Relaxed structures from a DFT study of CH adsorbed on Si-terminated CoSi2(111) precovered with 13.5 Si per nm²

They can include metastable forms and reference structures, such as a clean host or a free molecule. Learned potentials proposed many of the starting structures, and made any amorphous part.

A slab (CCo36HSi87), relaxed in rev-vdW-DF2 with the first 54 atoms held:
125
Lattice="11.3475 0 0 -5.6737 9.8272 0 0 0 27.5" pbc="T T F"
Si 0 2.184 6
Si 3.783 2.184 6
Si 7.565 2.184 6
Si -1.891 5.46 6
Si 1.891 5.46 6
Si 5.674 5.46 6
Si -3.782 8.735 6
Si 0 8.735 6
Si 3.783 8.735 6
Co 1.891 1.092 6.772
Co 5.674 1.092 6.772
Co 9.456 1.092 6.772
Co 0 4.368 6.772
Co 3.783 4.368 6.772
Co 7.565 4.368 6.772
Co -1.891 7.643 6.772
Co 1.891 7.643 6.772
Co 5.674 7.643 6.772
Si 0 0 7.544
Si 3.783 0 7.544
Si 7.565 0 7.544
Si -1.891 3.276 7.544
Si 1.891 3.276 7.544
Si 5.674 3.276 7.544
Si -3.783 6.552 7.544
Si 0 6.552 7.544
Si 3.783 6.552 7.544
Si 1.891 1.092 9.088
Si 5.674 1.092 9.088
Si 9.456 1.092 9.088
Si 0 4.368 9.088
Si 3.783 4.368 9.088
Si 7.565 4.368 9.088
Si -1.891 7.643 9.088
Si 1.891 7.643 9.088
Si 5.674 7.643 9.088
Co 0 0 9.861
Co 3.783 0 9.861
Co 7.565 0 9.861
Co -1.891 3.276 9.861
Co 1.891 3.276 9.861
Co 5.674 3.276 9.861
Co -3.783 6.552 9.861
Co 0 6.552 9.861
Co 3.783 6.552 9.861
Si 0 2.184 10.633
Si 3.783 2.184 10.633
Si 7.565 2.184 10.633
Si -1.891 5.46 10.633
Si 1.891 5.46 10.633
Si 5.674 5.46 10.633
Si -3.782 8.735 10.633
Si 0 8.735 10.633
Si 3.783 8.735 10.633
Si 3.802 0.003 12.185
Si -1.864 3.264 12.181
Si 1.914 3.262 12.188
Si 5.69 3.26 12.183
Si -3.76 6.538 12.183
Si 0.034 6.528 12.186
Si 3.801 6.532 12.181
Si -5.648 9.819 12.177
Si 1.905 9.809 12.18
Co 0.02 2.175 12.949
Co 7.581 2.169 12.926
Co 5.681 5.44 12.941
Co -3.762 8.729 12.946
Co 3.798 8.721 12.924
Co 3.797 2.2 12.976
Co -1.867 5.448 12.951
Co 1.932 5.431 12.976
Co 0.011 8.721 12.955
Si 1.909 1.089 13.725
Si 5.681 1.088 13.704
Si 9.463 1.079 13.7
Si 0.021 4.361 13.73
Si 7.573 4.357 13.69
Si -1.885 7.631 13.723
Si 1.904 7.628 13.7
Si 5.686 7.629 13.687
Si 3.809 4.366 13.804
Si 7.566 2.169 15.214
Si 5.698 5.454 15.237
Si -3.761 8.739 15.25
Si 3.788 8.723 15.211
Si 0.012 2.172 15.255
Si 3.783 2.207 15.296
Si -1.86 5.443 15.254
Si 1.93 5.421 15.293
Si -0.005 8.718 15.253
Co 5.685 1.091 16.025
Co 9.451 1.078 16.029
Co 7.603 4.349 16.001
Co 1.91 7.634 16.016
Co 5.689 7.668 15.997
Co 1.89 1.101 16.063
Co 0.03 4.338 16.074
Co -1.893 7.625 16.072
Co 3.86 4.394 16.228
Si 9.466 3.255 16.759
Si 0.01 6.537 16.754
Si 7.557 6.538 16.767
Si -1.895 9.825 16.756
Si 1.872 9.802 16.75
Si 5.668 9.825 16.755
Si 5.723 3.238 16.913
Si 1.96 3.293 16.87
Si 3.789 6.595 16.881
Si 5.601 1.035 18.311
Si 9.32 0.976 18.345
Si 7.473 4.303 18.289
Si 5.588 7.532 18.288
Si 1.838 7.554 18.305
Si 1.618 1.081 18.398
Si -0.112 4.08 18.404
Si -1.968 7.567 18.41
Si 4.226 4.653 18.499
C 1.423 2.965 18.715
Si 3.634 0.049 19.32
Si -0.006 6.345 19.306
Si 9.242 3.123 19.401
Si 7.395 6.422 19.405
Si 1.76 9.71 19.386
Si 5.465 9.654 19.403
H 1.998 3.298 19.596

A slab (CCo36HSi87), relaxed in rev-vdW-DF2 with the first 54 atoms held:
125
Lattice="11.3475 0 0 -5.6737 9.8272 0 0 0 27.5" pbc="T T F"
Si 0 2.184 6
Si 3.783 2.184 6
Si 7.565 2.184 6
Si -1.891 5.46 6
Si 1.891 5.46 6
Si 5.674 5.46 6
Si -3.782 8.735 6
Si 0 8.735 6
Si 3.783 8.735 6
Co 1.891 1.092 6.772
Co 5.674 1.092 6.772
Co 9.456 1.092 6.772
Co 0 4.368 6.772
Co 3.783 4.368 6.772
Co 7.565 4.368 6.772
Co -1.891 7.643 6.772
Co 1.891 7.643 6.772
Co 5.674 7.643 6.772
Si 0 0 7.544
Si 3.783 0 7.544
Si 7.565 0 7.544
Si -1.891 3.276 7.544
Si 1.891 3.276 7.544
Si 5.674 3.276 7.544
Si -3.783 6.552 7.544
Si 0 6.552 7.544
Si 3.783 6.552 7.544
Si 1.891 1.092 9.088
Si 5.674 1.092 9.088
Si 9.456 1.092 9.088
Si 0 4.368 9.088
Si 3.783 4.368 9.088
Si 7.565 4.368 9.088
Si -1.891 7.643 9.088
Si 1.891 7.643 9.088
Si 5.674 7.643 9.088
Co 0 0 9.861
Co 3.783 0 9.861
Co 7.565 0 9.861
Co -1.891 3.276 9.861
Co 1.891 3.276 9.861
Co 5.674 3.276 9.861
Co -3.783 6.552 9.861
Co 0 6.552 9.861
Co 3.783 6.552 9.861
Si 0 2.184 10.633
Si 3.783 2.184 10.633
Si 7.565 2.184 10.633
Si -1.891 5.46 10.633
Si 1.891 5.46 10.633
Si 5.674 5.46 10.633
Si -3.782 8.735 10.633
Si 0 8.735 10.633
Si 3.783 8.735 10.633
Si 0.013 0.016 12.178
Si -1.883 3.262 12.18
Si 1.899 3.257 12.179
Si 5.689 3.266 12.178
Si -3.745 6.548 12.184
Si 0.011 6.535 12.179
Si 3.79 6.535 12.178
Si -1.887 9.822 12.179
Si 1.9 9.812 12.179
Co 3.791 2.185 12.95
Co 7.571 2.161 12.947
Co 5.697 5.46 12.922
Co 3.802 8.727 12.93
Co -0.003 2.204 12.986
Co -1.862 5.434 12.982
Co 1.897 5.425 12.961
Co -3.781 8.738 12.958
Co -0.002 8.726 12.953
Si 1.894 1.1 13.72
Si 5.672 1.088 13.719
Si 9.449 1.074 13.739
Si 7.566 4.345 13.704
Si 3.819 4.369 13.722
Si -1.902 7.633 13.711
Si 1.905 7.64 13.675
Si 5.681 7.633 13.712
Si 0.015 4.365 13.802
Si 7.533 2.134 15.245
Si 3.795 2.209 15.239
Si 1.939 5.45 15.23
Si 5.724 5.453 15.205
Si 3.798 8.715 15.223
Si -0.019 8.761 15.233
Si -0.047 2.21 15.277
Si -1.891 5.399 15.268
Si -3.796 8.764 15.255
Co 7.578 4.322 16.034
Co -1.921 7.601 16.046
Co 1.923 7.641 15.984
Co 5.681 7.649 16.044
Co 5.642 1.076 16.088
Co 9.431 1.056 16.091
Co 1.862 1.187 16.059
Co 3.893 4.419 16.066
Co 0.017 4.37 16.313
Si 0.019 6.619 16.513
Si 2.038 3.393 16.748
Si -1.974 9.825 16.675
Si 0.029 0.025 16.755
Si 9.41 3.213 16.827
Si 7.554 6.504 16.769
Si 1.849 9.775 16.769
Si 3.788 6.546 16.932
Si 5.647 3.212 16.98
Si 1.424 1.669 18.263
Si 7.471 4.104 18.312
Si 5.693 7.301 18.333
Si 1.857 7.383 18.279
Si 9.342 0.775 18.43
Si 5.563 0.949 18.388
Si 3.774 4.341 18.406
Si -1.965 7.208 18.421
Si -0.13 3.489 18.525
Si 0.064 5.817 18.745
Si -2.189 9.521 19.009
Si 5.74 9.469 19.206
Si 1.745 9.504 19.398
Si 9.129 2.857 19.522
Si 7.435 6.159 19.491
C 1.819 0.44 19.647
H 1.871 0.851 20.666
